Relaxed structures from a DFT study of the reaction BH3(g) + H* → BH2* + H2(g) (exchange with a surface group; the two bonds swap partners) at a surface Si atom on H-covered Si(001)-2×1, strained by +3.0% in its plane

They can include metastable forms and reference structures, such as a clean host or a free molecule. Learned potentials proposed many of the starting structures, and made any amorphous part.

A slab (BH51Si112), relaxed in r2SCAN+rVV10 with the first 64 atoms held:
164
Lattice="15.836 0 0 0 15.836 0 0 0 25" pbc="T T F"
H 1.98 0.826 6
H 5.939 0.826 6
H 9.898 0.826 6
H 13.857 0.826 6
H 1.98 3.134 6
H 5.939 3.134 6
H 9.898 3.134 6
H 13.857 3.134 6
H 1.98 4.785 6
H 5.939 4.785 6
H 9.898 4.785 6
H 13.857 4.785 6
H 1.98 7.093 6
H 5.939 7.093 6
H 9.898 7.093 6
H 13.857 7.093 6
H 1.98 8.743 6
H 5.939 8.743 6
H 9.898 8.743 6
H 13.857 8.743 6
H 1.98 11.052 6
H 5.939 11.052 6
H 9.898 11.052 6
H 13.857 11.052 6
H 1.98 12.703 6
H 5.939 12.703 6
H 9.898 12.703 6
H 13.857 12.703 6
H 1.98 15.011 6
H 5.939 15.011 6
H 9.898 15.011 6
H 13.857 15.011 6
Si 1.98 1.98 6.942
Si 5.939 1.98 6.942
Si 9.898 1.98 6.942
Si 13.857 1.98 6.942
Si 1.98 5.939 6.942
Si 5.939 5.939 6.942
Si 9.898 5.939 6.942
Si 13.857 5.939 6.942
Si 1.98 9.898 6.942
Si 5.939 9.898 6.942
Si 9.898 9.898 6.942
Si 13.857 9.898 6.942
Si 1.98 13.857 6.942
Si 5.939 13.857 6.942
Si 9.898 13.857 6.942
Si 13.857 13.857 6.942
Si 0 1.98 8.273
Si 3.959 1.98 8.273
Si 7.918 1.98 8.273
Si 11.877 1.98 8.273
Si 0 5.939 8.273
Si 3.959 5.939 8.273
Si 7.918 5.939 8.273
Si 11.877 5.939 8.273
Si 0 9.898 8.273
Si 3.959 9.898 8.273
Si 7.918 9.898 8.273
Si 11.877 9.898 8.273
Si 0 13.857 8.273
Si 3.959 13.857 8.273
Si 7.918 13.857 8.273
Si 11.877 13.857 8.273
Si 3.991 0 9.601
Si 7.885 0 9.601
Si 11.911 0 9.601
Si 15.803 0 9.601
Si 3.99 3.958 9.599
Si 7.884 3.959 9.6
Si 11.912 3.959 9.6
Si 15.803 3.959 9.602
Si 3.991 7.918 9.601
Si 7.885 7.918 9.601
Si 11.912 7.918 9.6
Si 15.804 7.918 9.602
Si 3.99 11.878 9.6
Si 7.884 11.877 9.6
Si 11.912 11.877 9.6
Si 15.803 11.877 9.602
Si 1.979 0 10.836
Si 9.898 0 10.835
Si 1.979 3.96 10.837
Si 9.899 3.956 10.831
Si 1.98 7.918 10.837
Si 9.899 7.918 10.832
Si 1.979 11.876 10.837
Si 9.899 11.88 10.831
Si 5.938 0 11.022
Si 13.857 0 11.022
Si 5.935 3.957 11.019
Si 13.856 3.96 11.024
Si 5.937 7.918 11.022
Si 13.857 7.918 11.024
Si 5.935 11.879 11.019
Si 13.857 11.876 11.024
Si 1.979 1.98 12.114
Si 9.898 1.979 12.113
Si 1.981 5.939 12.117
Si 9.908 5.936 12.107
Si 1.981 9.897 12.117
Si 9.908 9.9 12.107
Si 1.98 13.856 12.114
Si 9.899 13.857 12.113
Si 5.937 1.979 12.4
Si 13.857 1.98 12.401
Si 5.928 5.935 12.396
Si 13.857 5.94 12.405
Si 5.929 9.901 12.397
Si 13.857 9.896 12.405
Si 5.937 13.857 12.401
Si 13.858 13.856 12.401
Si 0.13 1.98 13.597
Si 3.828 1.98 13.597
Si 8.048 1.978 13.594
Si 11.748 1.98 13.596
Si 0.131 5.939 13.599
Si 3.828 5.939 13.604
Si 8.046 5.91 13.57
Si 11.746 5.941 13.602
Si 0.131 9.897 13.599
Si 3.828 9.897 13.604
Si 8.046 9.926 13.571
Si 11.746 9.895 13.602
Si 0.13 13.856 13.597
Si 3.828 13.856 13.597
Si 8.048 13.857 13.594
Si 11.748 13.857 13.596
Si 8.611 7.918 14.704
Si 0.769 0 14.772
Si 3.191 0 14.772
Si 8.687 0 14.771
Si 11.109 0 14.771
Si 0.769 3.959 14.773
Si 3.191 3.958 14.775
Si 8.689 3.953 14.776
Si 11.11 3.959 14.773
Si 0.771 7.918 14.775
Si 3.193 7.918 14.782
Si 11.068 7.918 14.762
Si 0.769 11.877 14.773
Si 3.191 11.878 14.776
Si 8.689 11.883 14.777
Si 11.11 11.877 14.773
H 6.673 7.91 15.475
H 0.276 0 16.182
H 3.683 0 16.182
H 8.194 0 16.181
H 11.6 0 16.181
H 0.275 3.957 16.183
H 3.683 3.956 16.185
H 8.187 3.963 16.181
H 11.6 3.958 16.184
H 0.274 7.918 16.183
H 3.682 7.918 16.192
H 11.522 7.919 16.186
H 0.275 11.878 16.182
H 3.683 11.88 16.186
H 8.187 11.873 16.182
H 11.601 11.879 16.183
H 8.588 7.905 16.342
B 7.293 7.943 16.527
H 7.163 6.919 17.135
H 7.184 9.006 17.068

A slab (BH51Si112), relaxed in r2SCAN+rVV10 with the first 64 atoms held:
164
Lattice="15.836 0 0 0 15.836 0 0 0 25" pbc="T T F"
H 1.98 0.826 6
H 5.939 0.826 6
H 9.898 0.826 6
H 13.857 0.826 6
H 1.98 3.134 6
H 5.939 3.134 6
H 9.898 3.134 6
H 13.857 3.134 6
H 1.98 4.785 6
H 5.939 4.785 6
H 9.898 4.785 6
H 13.857 4.785 6
H 1.98 7.093 6
H 5.939 7.093 6
H 9.898 7.093 6
H 13.857 7.093 6
H 1.98 8.743 6
H 5.939 8.743 6
H 9.898 8.743 6
H 13.857 8.743 6
H 1.98 11.052 6
H 5.939 11.052 6
H 9.898 11.052 6
H 13.857 11.052 6
H 1.98 12.703 6
H 5.939 12.703 6
H 9.898 12.703 6
H 13.857 12.703 6
H 1.98 15.011 6
H 5.939 15.011 6
H 9.898 15.011 6
H 13.857 15.011 6
Si 1.98 1.98 6.942
Si 5.939 1.98 6.942
Si 9.898 1.98 6.942
Si 13.857 1.98 6.942
Si 1.98 5.939 6.942
Si 5.939 5.939 6.942
Si 9.898 5.939 6.942
Si 13.857 5.939 6.942
Si 1.98 9.898 6.942
Si 5.939 9.898 6.942
Si 9.898 9.898 6.942
Si 13.857 9.898 6.942
Si 1.98 13.857 6.942
Si 5.939 13.857 6.942
Si 9.898 13.857 6.942
Si 13.857 13.857 6.942
Si 0 1.98 8.273
Si 3.959 1.98 8.273
Si 7.918 1.98 8.273
Si 11.877 1.98 8.273
Si 0 5.939 8.273
Si 3.959 5.939 8.273
Si 7.918 5.939 8.273
Si 11.877 5.939 8.273
Si 0 9.898 8.273
Si 3.959 9.898 8.273
Si 7.918 9.898 8.273
Si 11.877 9.898 8.273
Si 0 13.857 8.273
Si 3.959 13.857 8.273
Si 7.918 13.857 8.273
Si 11.877 13.857 8.273
Si 3.991 0 9.6
Si 7.885 0 9.601
Si 11.91 0 9.601
Si 15.803 0 9.601
Si 3.992 3.959 9.6
Si 7.885 3.959 9.601
Si 11.91 3.959 9.601
Si 15.804 3.959 9.6
Si 3.99 7.918 9.599
Si 7.885 7.918 9.6
Si 11.912 7.918 9.599
Si 15.804 7.918 9.601
Si 3.99 11.877 9.6
Si 7.884 11.876 9.601
Si 11.91 11.876 9.602
Si 15.803 11.877 9.601
Si 1.979 0 10.835
Si 9.898 0.001 10.834
Si 1.98 3.959 10.835
Si 9.897 3.96 10.835
Si 1.98 7.918 10.836
Si 9.899 7.918 10.831
Si 1.979 11.877 10.836
Si 9.897 11.877 10.836
Si 5.938 0.001 11.021
Si 13.856 -0.001 11.022
Si 5.938 3.959 11.021
Si 13.858 3.957 11.02
Si 5.937 7.916 11.019
Si 13.858 7.918 11.022
Si 5.937 11.878 11.021
Si 13.856 11.876 11.023
Si 1.98 1.979 12.113
Si 9.897 1.981 12.114
Si 1.982 5.938 12.114
Si 9.902 5.943 12.112
Si 1.979 9.897 12.115
Si 9.898 9.894 12.113
Si 1.979 13.856 12.114
Si 9.898 13.858 12.113
Si 5.938 1.981 12.4
Si 13.857 1.979 12.4
Si 5.939 5.939 12.399
Si 13.863 5.936 12.396
Si 5.928 9.895 12.395
Si 13.857 9.897 12.403
Si 5.937 13.858 12.399
Si 13.856 13.856 12.402
Si 0.13 1.979 13.596
Si 3.829 1.98 13.596
Si 8.047 1.985 13.596
Si 11.747 1.977 13.595
Si 0.133 5.938 13.596
Si 3.831 5.939 13.597
Si 11.757 5.929 13.59
Si 8.051 5.953 13.593
Si 0.131 9.897 13.599
Si 3.826 9.897 13.601
Si 8.034 9.918 13.584
Si 11.746 9.897 13.601
Si 0.13 13.856 13.597
Si 3.828 13.856 13.597
Si 8.046 13.862 13.592
Si 11.745 13.854 13.598
Si 0.769 0 14.772
Si 3.191 0 14.771
Si 8.685 0.004 14.771
Si 11.107 -0.001 14.772
Si 0.77 3.958 14.771
Si 3.192 3.959 14.772
Si 8.688 3.969 14.766
Si 11.11 3.956 14.77
Si 0.77 7.917 14.773
Si 3.193 7.917 14.776
Si 11.133 7.901 14.771
Si 8.715 7.958 14.761
Si 0.769 11.877 14.773
Si 3.191 11.878 14.774
Si 8.678 11.886 14.773
Si 11.101 11.876 14.776
H 8.007 7.401 16.132
H 0.276 0 16.182
H 3.683 0 16.182
H 8.192 0 16.181
H 11.599 0.001 16.182
H 0.277 3.959 16.181
H 3.684 3.959 16.182
H 8.196 3.974 16.177
H 11.602 3.961 16.18
H 0.275 7.915 16.182
H 3.684 7.917 16.186
H 11.593 7.906 16.19
H 0.276 11.877 16.183
H 3.684 11.879 16.184
H 8.177 11.882 16.178
H 11.592 11.876 16.186
H 8.985 9.221 16.482
B 8.086 8.486 16.846
H 6.996 8.981 16.777
H 8.422 7.899 17.838

A slab (BH49Si112), relaxed in r2SCAN+rVV10 with the first 64 atoms held:
162
Lattice="15.836 0 0 0 15.836 0 0 0 25" pbc="T T F"
H 1.98 0.826 6
H 5.939 0.826 6
H 9.898 0.826 6
H 13.857 0.826 6
H 1.98 3.134 6
H 5.939 3.134 6
H 9.898 3.134 6
H 13.857 3.134 6
H 1.98 4.785 6
H 5.939 4.785 6
H 9.898 4.785 6
H 13.857 4.785 6
H 1.98 7.093 6
H 5.939 7.093 6
H 9.898 7.093 6
H 13.857 7.093 6
H 1.98 8.743 6
H 5.939 8.743 6
H 9.898 8.743 6
H 13.857 8.743 6
H 1.98 11.052 6
H 5.939 11.052 6
H 9.898 11.052 6
H 13.857 11.052 6
H 1.98 12.703 6
H 5.939 12.703 6
H 9.898 12.703 6
H 13.857 12.703 6
H 1.98 15.011 6
H 5.939 15.011 6
H 9.898 15.011 6
H 13.857 15.011 6
Si 1.98 1.98 6.942
Si 5.939 1.98 6.942
Si 9.898 1.98 6.942
Si 13.857 1.98 6.942
Si 1.98 5.939 6.942
Si 5.939 5.939 6.942
Si 9.898 5.939 6.942
Si 13.857 5.939 6.942
Si 1.98 9.898 6.942
Si 5.939 9.898 6.942
Si 9.898 9.898 6.942
Si 13.857 9.898 6.942
Si 1.98 13.857 6.942
Si 5.939 13.857 6.942
Si 9.898 13.857 6.942
Si 13.857 13.857 6.942
Si 0 1.98 8.273
Si 3.959 1.98 8.273
Si 7.918 1.98 8.273
Si 11.877 1.98 8.273
Si 0 5.939 8.273
Si 3.959 5.939 8.273
Si 7.918 5.939 8.273
Si 11.877 5.939 8.273
Si 0 9.898 8.273
Si 3.959 9.898 8.273
Si 7.918 9.898 8.273
Si 11.877 9.898 8.273
Si 0 13.857 8.273
Si 3.959 13.857 8.273
Si 7.918 13.857 8.273
Si 11.877 13.857 8.273
Si 7.886 -0.001 9.598
Si 15.806 0 9.599
Si 3.987 3.958 9.599
Si 7.884 3.962 9.605
Si 11.896 3.967 9.613
Si 15.8 3.959 9.601
Si 3.991 7.916 9.602
Si 7.885 7.917 9.604
Si 11.904 7.912 9.607
Si 15.802 7.917 9.601
Si 3.993 11.877 9.599
Si 7.888 11.877 9.598
Si 11.92 11.88 9.592
Si 15.809 11.878 9.598
Si 3.991 15.834 9.598
Si 11.917 15.834 9.595
Si 1.981 -0.001 10.834
Si 9.905 0 10.821
Si 1.976 3.959 10.835
Si 1.979 7.916 10.836
Si 1.983 11.876 10.835
Si 9.909 11.888 10.818
Si 9.882 3.986 10.867
Si 9.891 7.914 10.851
Si 13.86 0 11.018
Si 5.933 3.956 11.018
Si 13.852 3.96 11.023
Si 5.938 7.908 11.023
Si 13.855 7.915 11.023
Si 5.939 11.874 11.018
Si 13.865 11.881 11.014
Si 5.936 15.83 11.015
Si 1.98 1.978 12.113
Si 9.906 1.975 12.096
Si 1.977 5.937 12.116
Si 1.985 9.896 12.114
Si 9.919 9.914 12.09
Si 1.983 13.856 12.112
Si 9.905 13.861 12.104
Si 9.867 5.965 12.191
Si 5.933 1.971 12.388
Si 13.859 1.978 12.398
Si 5.928 5.927 12.405
Si 13.855 5.936 12.407
Si 5.93 9.892 12.392
Si 13.87 9.904 12.389
Si 5.939 13.852 12.397
Si 13.863 13.858 12.395
Si 8.059 9.925 13.543
Si 8.05 1.938 13.557
Si 0.131 1.978 13.596
Si 3.83 1.978 13.596
Si 11.75 1.976 13.588
Si 0.128 5.936 13.599
Si 3.825 5.936 13.6
Si 11.75 5.94 13.622
Si 0.135 9.898 13.594
Si 3.83 9.893 13.603
Si 11.769 9.916 13.578
Si 8.053 13.85 13.584
Si 0.133 13.856 13.594
Si 3.831 13.855 13.596
Si 11.754 13.861 13.587
Si 7.982 5.894 13.684
Si 0.77 -0.002 14.77
Si 11.111 -0.001 14.765
Si 8.681 3.876 14.766
Si 11.104 3.945 14.777
Si 0.769 3.956 14.773
Si 3.192 3.956 14.774
Si 0.768 7.918 14.771
Si 3.19 7.914 14.778
Si 11.165 7.949 14.78
Si 8.766 8.074 14.824
Si 0.771 11.877 14.77
Si 3.193 11.876 14.773
Si 8.699 11.878 14.757
Si 11.12 11.884 14.763
Si 3.192 15.834 14.77
Si 8.69 15.821 14.759
H 6.443 7.024 15.708
B 7.631 6.868 15.786
H 8.193 3.772 16.168
H 11.588 3.927 16.19
H 0.275 3.954 16.183
H 3.684 3.955 16.184
H 0.27 7.922 16.179
H 3.674 7.916 16.19
H 11.673 7.969 16.184
H 0.276 11.876 16.179
H 3.684 11.879 16.183
H 8.197 11.861 16.163
H 11.612 11.881 16.173
H 0.278 15.833 16.18
H 3.684 15.834 16.18
H 8.189 15.834 16.166
H 11.603 15.834 16.176
H 8.094 6.095 16.566
